Relaxed structures from a DFT study of an O vacancy holding one H in amorphous InGaZnO4

They can include metastable forms and reference structures, such as a clean host or a free molecule. Learned potentials proposed many of the starting structures, and made any amorphous part.

A periodic cell (Ga24HIn24O95Zn24, charge +1), relaxed in r2SCAN:
168
Lattice="12.9229 0 0 0 12.9229 0 0 0 12.9229" pbc="T T T"
O 5.81 0.721 0.114
Ga 11.201 1.922 0.085
O 8.52 8.354 0.088
O 9.694 2.931 0.177
Ga 6.997 5.038 0.23
Ga 12.72 10.822 0.317
O 8.834 5.52 0.627
In 3.806 0.449 0.67
O 1.582 3.999 0.652
O 11.253 9.869 0.756
O 10.837 0.175 0.877
Ga 9.677 7.125 0.968
O 6.427 10.437 0.995
Ga 3.382 4.156 1.18
O 4.688 8.141 1.315
In 6.777 8.394 1.263
O 3.408 11.077 1.308
O 8.043 12.819 1.436
Ga 0.174 0.736 1.699
O 6.923 3.838 1.703
O 0.325 11.808 1.718
O 12.077 2.347 1.751
In 12.775 4.367 1.845
O 2.066 0.892 1.931
Zn 6.596 1.077 1.874
Ga 1.786 6.915 1.856
In 9.169 3.925 1.96
Ga 5.139 11.045 2.096
O 3.233 5.822 2.172
Ga 9.629 12.818 2.268
O 10.42 7.627 2.547
O 4.965 12.826 2.501
Zn 10.929 9.542 2.64
Zn 2.127 11.793 2.557
O 2.218 8.502 2.707
O 3.737 3.277 2.776
O 0.393 6.187 2.838
O 7.244 7.165 2.799
O 11.013 4.422 3.015
Ga 4.045 8.404 2.982
O 10.327 11.43 3.26
O 9.535 1.395 3.401
O 4.899 9.957 3.534
H 0.822 3.415 3.59
Ga 6.73 3.675 3.592
O 12.768 0.825 3.663
O 6.515 1.819 3.695
In 2.161 2.198 3.695
Zn 3.882 5.028 3.815
Zn 11.093 6.314 3.801
In 11.319 2.346 3.878
O 8.493 4.211 3.918
O 12.293 9.752 4.096
Zn 1.331 9.38 4.205
Ga 6.352 6.681 4.281
O 1.659 11.297 4.295
Zn 5.051 0.62 4.351
O 5.717 4.937 4.378
O 4.601 7.402 4.402
In 12.426 11.9 4.543
O 8 9.801 4.699
Zn 8.114 1.267 4.797
Zn 0.982 6.322 4.772
O 3.25 1.029 4.887
Zn 9.23 11.258 4.862
Zn 6.051 10.212 5.051
O 2.728 5.492 5.339
O 10.298 7.585 5.394
O 12.215 5.675 5.471
O 1.559 8.012 5.587
Ga 8.594 8.339 5.633
O 5.067 12.042 5.614
Zn 9.235 3.949 5.682
Zn 11.59 8.983 5.674
O 7.173 7.183 5.84
O 11.067 2.939 5.862
Zn 3.422 7.358 5.907
O 8.118 12.555 5.886
O 7.798 2.712 6.029
O 10.855 11.739 6.038
In 2.761 12.23 5.959
Zn 12.752 3.963 6.165
O 1.601 3.057 6.263
O 0.629 12.771 6.397
Ga 2.837 4.357 6.78
Zn 10.909 6.261 6.833
O 2.522 10.421 6.912
O 5.929 9.866 6.967
Zn 6.445 12.002 6.972
O 4.492 3.743 7.295
Zn 1.259 9.052 7.264
O 12.301 9.587 7.325
O 9.687 4.817 7.433
O 8.694 8.756 7.451
In 9.381 12.426 7.611
In 0.983 1.576 7.71
Ga 7.632 2.208 7.74
O 4.126 7.757 7.68
Zn 4.145 9.891 7.668
In 12.351 11.691 7.748
In 6.608 8.083 7.816
O 2.911 0.627 7.862
O 6.244 0.999 7.958
O 12.752 3.545 8.149
O 9.251 1.475 8.242
O 2.263 5.401 8.223
In 10.824 2.801 8.28
In 4.427 1.967 8.373
O 11.319 7.191 8.422
O 12.034 0.903 8.53
Zn 5.726 4.643 8.581
In 10.397 9.112 8.608
O 6.867 6.194 8.673
O 7.587 11.802 8.678
Ga 8.481 5.187 8.823
O 10.541 11.234 8.839
O 7.454 3.62 8.897
Ga 2.964 7.005 8.897
O 1.446 8.081 9.004
Zn 0.807 4.663 9.293
O 4.118 10.875 9.345
O 0.838 11.721 9.462
Ga 12.693 7.523 9.58
In 2.877 12.53 9.819
Ga 6.462 12.907 9.773
O 6.32 8.739 9.917
O 4.708 3.544 9.995
O 4.734 0.769 10.12
O 1.516 1.471 10.088
O 10.285 3.708 10.144
Zn 8.104 10.635 10.167
O 9.066 8.965 10.281
O 8.957 6.011 10.398
O 11.904 9.004 10.359
In 12.605 0.425 10.522
O 12.808 5.947 10.519
O 3.769 6.506 10.47
Ga 5.19 10.049 10.569
Zn 0.397 10.254 10.572
O 7.391 1.21 10.776
Ga 3.717 4.719 10.947
O 1.88 4.315 10.957
In 7.65 7.498 11.012
O 6.392 11.406 11.031
In 8.783 2.651 11.133
O 10.586 1.098 11.293
In 10.734 5.416 11.376
In 5.622 2.24 11.593
O 11.984 11.627 11.678
O 7.067 3.767 11.832
O 4.023 9.283 11.784
O 9.024 11.177 11.911
O 2.898 12.277 11.927
In 1.731 2.431 11.975
In 10.317 9.199 11.952
Ga 10.31 12.374 12.136
Ga 0.862 5.456 12.163
O 1.162 9.947 12.353
O 6.362 6.724 12.529
In 4.091 7.198 12.508
O 10.861 7.193 12.454
Ga 2.888 10.517 12.544
O 0.084 1.309 12.555
O 3.662 2.41 12.719
O 12.184 4.671 12.746
O 4.284 5.005 12.686
Zn 7.221 11.888 12.831
O 1.813 6.858 12.911

A periodic cell (Ga24HIn24O95Zn24, charge +1), relaxed in HSE06:
168
Lattice="12.9229 0 0 0 12.9229 0 0 0 12.9229" pbc="T T T"
O 5.79 0.742 0.109
Ga 11.206 1.917 0.099
O 8.515 8.355 0.087
O 9.693 2.908 0.22
Ga 7.009 5.045 0.229
Ga 12.746 10.797 0.294
O 8.844 5.526 0.622
In 3.802 0.45 0.655
O 1.571 4.009 0.653
O 11.28 9.85 0.731
O 10.864 0.17 0.895
Ga 9.683 7.131 0.957
O 6.436 10.427 1.018
Ga 3.366 4.18 1.176
O 4.699 8.121 1.309
In 6.78 8.389 1.266
O 3.411 11.072 1.301
O 8.062 12.842 1.394
Ga 0.162 0.712 1.698
O 6.941 3.871 1.709
O 0.355 11.795 1.675
O 12.101 2.349 1.752
In 12.762 4.371 1.825
O 2.062 0.883 1.922
Zn 6.595 1.06 1.864
Ga 1.782 6.909 1.856
In 9.17 3.952 1.963
Ga 5.131 11.035 2.095
O 3.23 5.828 2.178
Ga 9.627 12.807 2.262
O 10.436 7.621 2.529
O 4.962 12.816 2.486
Zn 10.927 9.55 2.624
Zn 2.126 11.79 2.553
O 2.222 8.493 2.702
O 3.736 3.291 2.757
O 0.401 6.164 2.837
O 7.243 7.19 2.811
O 11.018 4.416 2.995
Ga 4.048 8.388 2.971
O 10.267 11.389 3.231
O 9.542 1.358 3.413
O 4.898 9.941 3.526
O 12.71 0.771 3.632
In 2.19 2.19 3.646
H 0.826 3.357 3.626
Ga 6.745 3.671 3.589
O 6.511 1.818 3.683
Zn 3.891 5.033 3.82
Zn 11.107 6.309 3.794
In 11.314 2.326 3.854
O 8.509 4.176 3.918
O 12.29 9.777 4.098
Zn 1.325 9.38 4.191
Zn 5.04 0.612 4.34
Ga 6.352 6.684 4.282
O 1.663 11.301 4.299
O 5.733 4.937 4.362
O 4.594 7.387 4.392
In 12.447 11.897 4.586
O 7.991 9.804 4.727
Zn 8.111 1.273 4.794
Zn 0.982 6.307 4.786
O 3.232 1.023 4.873
Zn 9.22 11.265 4.855
Zn 6.038 10.206 5.058
O 2.728 5.473 5.35
O 10.297 7.599 5.394
O 12.212 5.67 5.478
O 1.554 8.013 5.579
Ga 8.592 8.34 5.636
O 5.064 12.044 5.615
Zn 9.255 3.91 5.694
Zn 11.588 8.998 5.673
O 11.069 2.922 5.818
O 7.165 7.198 5.837
Zn 3.416 7.35 5.903
O 8.121 12.558 5.892
O 7.79 2.708 6.032
O 10.859 11.748 6.035
In 2.757 12.236 5.962
Zn 12.721 3.942 6.182
O 1.58 3.059 6.334
O 0.625 12.77 6.418
Ga 2.822 4.352 6.8
Zn 10.898 6.265 6.833
O 2.532 10.438 6.912
O 5.925 9.864 6.98
Zn 6.448 12.014 6.971
O 4.469 3.73 7.312
Zn 1.264 9.065 7.252
O 12.307 9.611 7.321
O 9.691 4.81 7.45
O 8.699 8.743 7.456
In 9.38 12.437 7.598
In 0.979 1.569 7.733
Ga 7.632 2.214 7.742
O 4.096 7.764 7.68
Zn 4.14 9.888 7.687
In 6.624 8.096 7.819
In 12.344 11.698 7.763
O 2.91 0.634 7.875
O 6.245 1.008 7.964
O 9.262 1.483 8.213
O 12.708 3.549 8.175
O 2.256 5.408 8.233
In 4.43 1.961 8.378
In 10.814 2.799 8.354
O 11.322 7.22 8.406
O 12.043 0.905 8.562
Zn 5.717 4.639 8.572
O 6.853 6.198 8.634
In 10.392 9.119 8.607
O 7.599 11.826 8.683
Ga 8.456 5.2 8.805
O 10.526 11.234 8.812
O 7.442 3.632 8.876
Ga 2.949 7.013 8.901
O 1.434 8.089 9.001
Zn 0.794 4.671 9.289
O 4.117 10.87 9.368
O 0.844 11.731 9.461
Ga 12.684 7.537 9.571
In 2.886 12.531 9.821
Ga 6.474 12.919 9.781
O 6.33 8.726 9.922
O 4.696 3.548 10.007
O 4.742 0.769 10.113
O 1.521 1.469 10.103
O 10.267 3.693 10.202
Zn 8.137 10.664 10.168
O 9.072 8.977 10.283
O 8.95 6.022 10.376
O 11.901 9.017 10.352
In 12.625 0.426 10.539
O 12.794 5.963 10.511
O 3.747 6.51 10.476
Ga 5.212 10.047 10.569
Zn 0.414 10.248 10.553
O 7.386 1.239 10.768
Ga 3.699 4.723 10.946
O 1.863 4.322 10.962
In 7.666 7.51 11.021
O 6.414 11.405 11.028
In 8.777 2.648 11.202
O 10.592 1.095 11.319
In 10.731 5.431 11.356
In 5.611 2.246 11.588
O 12.007 11.636 11.678
O 4.054 9.284 11.793
O 7.061 3.758 11.851
In 10.321 9.2 11.944
O 9.058 11.178 11.916
O 2.921 12.269 11.921
In 1.725 2.445 11.977
Ga 0.851 5.473 12.155
Ga 10.342 12.371 12.155
O 1.189 9.941 12.325
O 10.839 7.198 12.427
O 0.085 1.327 12.549
O 6.373 6.72 12.521
In 4.099 7.199 12.501
Ga 2.908 10.514 12.536
O 3.644 2.406 12.707
O 12.175 4.704 12.741
O 4.262 5.017 12.681
Zn 7.241 11.856 12.838
O 1.809 6.855 12.917

A periodic cell (Ga24HIn24O95Zn24, charge -1), relaxed in r2SCAN:
168
Lattice="12.9229 0 0 0 12.9229 0 0 0 12.9229" pbc="T T T"
O 1.828 6.849 0.001
O 5.83 0.71 0.088
Ga 11.247 1.922 0.077
O 9.749 2.952 0.136
O 8.555 8.339 0.109
Ga 7.086 5.022 0.189
Ga 12.717 10.809 0.29
In 3.815 0.44 0.627
O 1.683 4.006 0.562
O 8.912 5.506 0.612
O 11.247 9.867 0.746
O 10.859 0.158 0.865
Ga 9.734 7.12 0.979
O 6.454 10.422 0.984
Ga 3.48 4.151 1.12
O 4.722 8.118 1.318
In 6.811 8.375 1.266
O 3.41 11.037 1.296
O 8.087 12.848 1.413
O 7.007 3.827 1.649
O 12.115 2.282 1.732
O 0.362 11.759 1.687
Ga 0.159 0.677 1.813
O 2.072 0.844 1.853
Zn 6.606 1.071 1.85
Ga 1.792 6.873 1.873
In 9.245 3.901 1.974
In 0.073 4.191 2.002
Ga 5.143 11.027 2.062
O 3.256 5.793 2.162
Ga 9.666 12.845 2.281
O 4.983 12.806 2.456
O 4.082 3.261 2.612
O 10.456 7.623 2.564
Zn 10.913 9.546 2.637
Zn 2.16 11.824 2.564
O 2.232 8.471 2.708
O 7.271 7.184 2.835
O 0.422 6.156 2.892
O 11.056 4.417 2.957
Ga 4.058 8.395 2.976
O 10.263 11.387 3.245
O 9.559 1.426 3.411
In 2.239 2.404 3.51
Ga 6.696 3.675 3.507
O 4.897 9.959 3.514
O 12.567 0.662 3.632
O 6.529 1.812 3.665
Zn 3.88 4.954 3.796
Zn 11.185 6.265 3.753
O 8.465 4.187 3.91
In 11.332 2.349 4.038
O 12.292 9.716 4.101
Zn 1.341 9.35 4.199
Zn 5.014 0.659 4.291
Ga 6.355 6.678 4.295
O 1.667 11.263 4.282
O 5.725 4.94 4.356
O 4.622 7.43 4.415
H 12.863 3.219 4.542
In 12.425 11.824 4.592
O 3.195 1.038 4.731
O 7.968 9.805 4.715
Zn 8.119 1.32 4.797
Zn 0.996 6.277 4.836
Zn 9.196 11.269 4.86
Zn 6.027 10.236 5.04
O 2.775 5.493 5.348
O 10.267 7.6 5.404
O 12.2 5.694 5.503
O 1.568 8.006 5.611
Ga 8.576 8.347 5.648
O 5.061 12.069 5.573
Zn 9.108 3.989 5.721
Zn 11.587 8.94 5.682
O 7.158 7.179 5.872
Zn 3.435 7.358 5.909
In 2.746 12.286 5.905
O 8.113 12.585 5.884
O 7.69 2.714 6.055
O 10.784 2.885 6.058
Zn 12.69 3.867 6.091
O 10.819 11.722 6.054
O 1.69 3.063 6.436
O 0.614 12.778 6.396
Ga 2.869 4.392 6.824
Zn 10.884 6.257 6.83
O 2.507 10.468 6.898
Zn 6.427 12.041 6.941
O 5.915 9.88 6.956
O 4.541 3.793 7.316
Zn 1.262 9.08 7.269
O 12.304 9.608 7.31
O 9.583 4.929 7.427
O 8.669 8.788 7.464
Zn 4.13 9.926 7.634
In 9.354 12.427 7.622
In 0.997 1.588 7.741
O 4.123 7.787 7.687
In 12.332 11.706 7.748
O 2.945 0.6 7.816
Ga 7.61 2.206 7.764
In 6.592 8.099 7.828
O 6.22 0.99 7.958
O 12.688 3.583 8.114
In 10.776 2.792 8.239
O 2.258 5.46 8.234
O 9.192 1.446 8.336
In 4.409 1.987 8.351
O 11.332 7.217 8.403
O 12.022 0.905 8.521
Zn 5.754 4.672 8.61
In 10.394 9.116 8.602
O 7.557 11.782 8.669
O 6.882 6.243 8.788
O 10.527 11.235 8.845
O 7.451 3.635 8.906
Ga 8.503 5.191 8.898
Ga 2.947 7.055 8.909
O 1.419 8.119 9.035
Zn 0.764 4.684 9.249
O 4.098 10.853 9.342
O 0.828 11.719 9.447
Ga 12.668 7.503 9.612
In 2.875 12.524 9.783
Ga 6.434 12.896 9.759
O 6.324 8.77 9.922
O 1.547 1.459 10.008
O 4.712 3.551 9.983
O 4.717 0.773 10.1
O 10.263 3.713 10.117
Zn 8.078 10.618 10.163
O 9.056 8.952 10.276
O 11.887 9.007 10.358
In 12.588 0.43 10.498
O 12.789 5.93 10.547
O 8.992 6 10.473
O 3.78 6.537 10.46
Zn 0.398 10.242 10.542
Ga 5.173 10.053 10.577
O 7.37 1.196 10.753
O 1.872 4.324 10.895
Ga 3.698 4.738 10.896
In 7.639 7.479 10.983
O 6.373 11.409 11.033
In 8.818 2.581 11.109
O 10.536 1.066 11.281
In 10.726 5.331 11.509
In 5.636 2.249 11.571
O 11.978 11.62 11.66
O 7.115 3.752 11.794
O 4.02 9.267 11.789
In 1.755 2.433 11.91
In 10.312 9.179 11.946
O 9.011 11.162 11.902
O 2.91 12.246 11.892
Ga 10.303 12.356 12.142
Ga 0.867 5.424 12.195
O 1.154 9.923 12.32
O 0.059 1.376 12.396
O 6.405 6.711 12.537
In 4.091 7.187 12.516
O 10.905 7.191 12.461
Ga 2.872 10.502 12.536
O 3.691 2.382 12.635
O 4.32 5.016 12.617
Zn 7.232 11.898 12.831
O 12.227 4.656 12.853

A periodic cell (Ga24HIn24O95Zn24, charge -1), relaxed in HSE06:
168
Lattice="12.9229 0 0 0 12.9229 0 0 0 12.9229" pbc="T T T"
O 1.819 6.845 0.005
O 5.808 0.731 0.084
Ga 11.254 1.908 0.074
O 8.559 8.331 0.118
O 9.745 2.918 0.162
Ga 7.104 5.021 0.188
Ga 12.723 10.811 0.281
O 1.678 4.016 0.546
In 3.808 0.446 0.617
O 8.921 5.503 0.621
O 11.269 9.849 0.726
O 10.864 0.142 0.858
Ga 9.747 7.113 0.97
O 6.457 10.407 1.005
Ga 3.46 4.174 1.126
O 4.734 8.092 1.311
In 6.815 8.365 1.263
O 3.414 11.029 1.287
O 8.092 12.867 1.387
O 12.134 2.246 1.712
O 7.027 3.845 1.654
O 0.369 11.757 1.675
O 2.071 0.828 1.849
Zn 6.603 1.063 1.841
Ga 0.158 0.658 1.855
Ga 1.778 6.87 1.871
In 9.268 3.91 1.965
In 0.12 4.13 2.03
Ga 5.135 11.017 2.062
O 3.242 5.802 2.169
Ga 9.665 12.831 2.266
O 4.978 12.797 2.44
O 10.488 7.603 2.547
O 4.055 3.275 2.609
Zn 10.917 9.546 2.626
Zn 2.165 11.814 2.555
O 2.233 8.463 2.699
O 7.273 7.22 2.85
O 11.086 4.37 2.941
O 0.424 6.135 2.891
Ga 4.057 8.379 2.961
O 10.192 11.345 3.203
O 9.572 1.378 3.435
In 2.225 2.409 3.489
Ga 6.729 3.674 3.504
O 4.883 9.946 3.506
O 12.524 0.637 3.644
O 6.524 1.816 3.656
Zn 11.268 6.236 3.687
Zn 3.906 4.97 3.795
O 8.502 4.14 3.901
In 11.31 2.335 4.062
O 12.301 9.755 4.098
Zn 1.338 9.351 4.187
Zn 4.992 0.665 4.272
O 5.759 4.948 4.335
Ga 6.362 6.694 4.3
O 1.685 11.27 4.286
O 4.617 7.413 4.4
H 12.844 3.159 4.571
In 12.473 11.831 4.642
O 3.172 1.047 4.72
Zn 8.113 1.325 4.796
O 7.94 9.823 4.751
Zn 9.182 11.28 4.838
Zn 1.004 6.27 4.851
Zn 6 10.235 5.047
O 2.784 5.474 5.355
O 10.257 7.687 5.432
O 12.191 5.694 5.489
O 1.584 8.007 5.599
O 5.054 12.081 5.57
Zn 9.101 3.988 5.745
Ga 8.558 8.376 5.677
Zn 11.546 9.049 5.69
O 7.142 7.206 5.88
Zn 3.442 7.348 5.906
In 2.759 12.294 5.906
O 8.121 12.586 5.893
O 10.83 11.683 6.046
O 7.684 2.711 6.058
O 10.772 2.88 6.089
Zn 12.651 3.865 6.118
O 0.617 12.768 6.418
O 1.663 3.067 6.468
Ga 2.859 4.379 6.832
Zn 10.867 6.31 6.8
O 2.516 10.484 6.896
Zn 6.427 12.05 6.939
O 5.898 9.886 6.971
O 4.521 3.774 7.333
Zn 1.271 9.085 7.253
O 12.324 9.631 7.325
O 9.562 4.989 7.405
O 8.649 8.802 7.496
In 9.347 12.411 7.615
O 4.105 7.788 7.692
Zn 4.118 9.926 7.665
O 2.954 0.603 7.818
In 1.007 1.579 7.753
Ga 7.617 2.202 7.765
In 6.589 8.117 7.843
In 12.333 11.706 7.768
O 6.225 0.993 7.963
O 12.671 3.571 8.142
O 2.258 5.458 8.235
O 9.198 1.43 8.309
In 10.78 2.764 8.266
In 4.419 1.977 8.358
O 11.336 7.243 8.393
O 12.036 0.897 8.529
Zn 5.752 4.665 8.609
In 10.384 9.114 8.613
O 7.56 11.79 8.68
O 6.865 6.254 8.777
O 10.518 11.227 8.824
O 7.453 3.65 8.875
Ga 8.485 5.214 8.871
Ga 2.938 7.052 8.912
O 1.417 8.114 9.024
Zn 0.761 4.691 9.246
O 4.088 10.849 9.374
O 0.832 11.732 9.454
Ga 12.666 7.518 9.603
In 2.882 12.53 9.787
Ga 6.448 12.902 9.77
O 6.335 8.769 9.94
O 1.567 1.456 9.996
O 4.708 3.555 9.997
O 4.726 0.77 10.093
O 10.255 3.693 10.13
Zn 8.085 10.618 10.168
O 9.06 8.947 10.289
O 11.884 9.014 10.359
In 12.6 0.438 10.496
O 12.787 5.945 10.536
O 8.991 5.995 10.455
O 3.765 6.537 10.466
Zn 0.392 10.251 10.543
Ga 5.183 10.054 10.588
O 7.366 1.226 10.739
O 1.867 4.333 10.895
Ga 3.691 4.741 10.904
In 7.652 7.472 10.986
O 6.382 11.41 11.039
In 8.821 2.583 11.149
O 10.525 1.058 11.282
In 10.749 5.339 11.469
In 5.631 2.252 11.567
O 11.995 11.638 11.658
O 7.114 3.741 11.808
O 4.033 9.268 11.801
In 1.756 2.448 11.889
In 10.313 9.169 11.948
O 9.032 11.153 11.902
O 2.927 12.247 11.89
Ga 10.315 12.353 12.135
Ga 0.853 5.423 12.201
O 0.046 1.43 12.327
O 1.164 9.938 12.312
O 10.888 7.184 12.435
O 6.422 6.7 12.529
In 4.084 7.188 12.512
Ga 2.88 10.506 12.529
O 3.674 2.377 12.616
O 4.301 5.029 12.622
O 12.217 4.661 12.844
Zn 7.249 11.865 12.844

A periodic cell (Ga24HIn24O95Zn24, charge +1), relaxed in r2SCAN:
168
Lattice="12.9229 0 0 0 12.9229 0 0 0 12.9229" pbc="T T T"
O 1.839 6.869 0.003
O 5.783 0.705 0.138
Ga 11.184 1.953 0.058
O 9.697 2.989 0.133
O 8.521 8.374 0.085
Ga 7.01 5.05 0.209
Ga 12.738 10.748 0.287
O 1.632 4.025 0.611
O 8.844 5.544 0.617
In 3.766 0.474 0.67
O 11.253 9.84 0.749
O 10.86 0.181 0.895
Ga 9.685 7.152 0.974
Ga 3.432 4.195 1.141
O 6.439 10.496 1.056
In 6.779 8.435 1.242
O 4.691 8.174 1.315
O 3.417 11.09 1.321
O 8.048 12.884 1.416
Ga 0.065 0.661 1.661
O 12.045 2.337 1.72
O 6.947 3.857 1.692
O 0.335 11.745 1.676
O 1.99 0.888 1.865
Zn 6.57 1.099 1.889
In 12.867 4.308 1.927
Ga 1.8 6.931 1.873
In 9.195 3.952 1.954
Ga 5.136 11.117 2.136
O 3.249 5.833 2.193
Ga 9.623 12.841 2.278
Zn 2.101 11.83 2.546
O 10.414 7.635 2.564
Zn 10.909 9.552 2.642
O 4.885 12.891 2.557
O 3.788 3.253 2.69
O 2.235 8.522 2.732
O 7.218 7.201 2.789
O 0.4 6.215 2.857
O 11.027 4.422 3.015
Ga 4.061 8.451 2.984
O 10.286 11.415 3.242
O 9.51 1.415 3.412
In 1.897 2.474 3.395
O 12.626 0.725 3.587
Ga 6.745 3.704 3.573
O 4.923 10.011 3.569
O 6.476 1.858 3.707
Zn 3.854 4.946 3.81
Zn 11.148 6.294 3.776
In 11.324 2.342 3.876
O 8.495 4.25 3.917
O 12.294 9.756 4.109
Zn 1.348 9.41 4.228
Ga 6.342 6.671 4.259
O 1.666 11.339 4.302
Zn 4.946 0.764 4.365
O 5.698 4.946 4.358
O 4.655 7.522 4.446
O 8.143 9.67 4.644
In 12.394 11.88 4.573
O 3.01 1.283 4.818
Zn 8.082 1.26 4.791
Zn 1.017 6.308 4.78
Zn 6.22 9.79 4.941
Zn 9.22 11.241 4.854
O 2.782 5.512 5.357
O 10.382 7.483 5.404
O 12.292 5.598 5.486
H 2.822 1.897 5.562
O 1.537 8.019 5.605
Ga 8.694 8.228 5.635
Zn 9.265 3.938 5.666
Zn 11.66 8.895 5.67
O 4.815 12.359 5.747
O 7.163 7.209 5.818
O 8.033 12.505 5.831
O 11.087 2.916 5.876
Zn 3.419 7.394 5.905
O 7.818 2.713 6.025
O 10.807 11.794 6.047
In 2.692 12.245 5.997
Zn 12.834 3.868 6.13
O 1.733 3.042 6.411
O 0.608 12.808 6.423
Ga 2.897 4.428 6.841
O 5.927 9.891 6.84
Zn 11.021 6.172 6.857
O 2.494 10.405 6.912
Zn 6.342 11.981 6.86
O 4.549 3.773 7.305
Zn 1.231 9.056 7.3
O 12.279 9.619 7.312
O 9.716 4.797 7.438
O 8.716 8.72 7.43
Zn 4.151 9.912 7.611
In 9.3 12.406 7.584
Ga 7.642 2.225 7.738
O 4.141 7.795 7.682
In 0.978 1.596 7.831
In 6.624 8.11 7.801
In 12.295 11.726 7.756
O 2.911 0.661 7.852
O 6.258 1.023 7.965
O 9.247 1.457 8.23
O 12.755 3.55 8.151
O 2.269 5.465 8.246
In 10.819 2.8 8.267
In 4.444 1.986 8.383
O 11.363 7.197 8.402
O 12.016 0.907 8.571
Zn 5.776 4.658 8.616
In 10.41 9.107 8.599
O 7.528 11.766 8.635
O 6.917 6.216 8.674
Ga 8.532 5.193 8.838
O 10.484 11.233 8.827
O 7.498 3.626 8.917
Ga 2.976 7.065 8.918
O 1.44 8.118 9.055
Zn 0.799 4.69 9.29
O 4.15 10.892 9.295
O 0.835 11.725 9.447
Ga 12.686 7.511 9.621
Ga 6.453 12.905 9.737
In 2.886 12.526 9.807
O 6.313 8.743 9.874
O 4.725 3.559 9.993
O 4.729 0.767 10.114
O 1.517 1.463 10.082
O 10.292 3.702 10.146
Zn 8.131 10.673 10.161
O 9.057 8.974 10.261
O 8.986 6.013 10.419
O 11.899 9.015 10.354
In 12.597 0.405 10.547
O 3.793 6.53 10.47
Ga 5.203 10.064 10.538
Zn 0.438 10.229 10.535
O 12.8 5.938 10.551
O 7.377 1.188 10.78
O 1.889 4.331 10.94
Ga 3.722 4.736 10.931
In 7.651 7.5 10.979
O 6.4 11.411 11.025
In 8.77 2.64 11.102
O 10.554 1.08 11.307
In 10.719 5.372 11.463
In 5.62 2.226 11.598
O 11.982 11.604 11.681
O 7.061 3.764 11.825
O 4.052 9.303 11.771
In 10.307 9.201 11.938
O 9.021 11.178 11.922
O 2.901 12.269 11.913
In 1.726 2.446 11.963
Ga 0.87 5.459 12.193
Ga 10.318 12.361 12.164
O 1.197 9.914 12.316
O 0.06 1.333 12.51
O 6.374 6.748 12.514
In 4.103 7.223 12.503
O 10.861 7.202 12.454
Ga 2.91 10.522 12.551
O 3.669 2.415 12.673
O 4.321 5.034 12.661
O 12.206 4.692 12.823
Zn 7.206 11.923 12.829
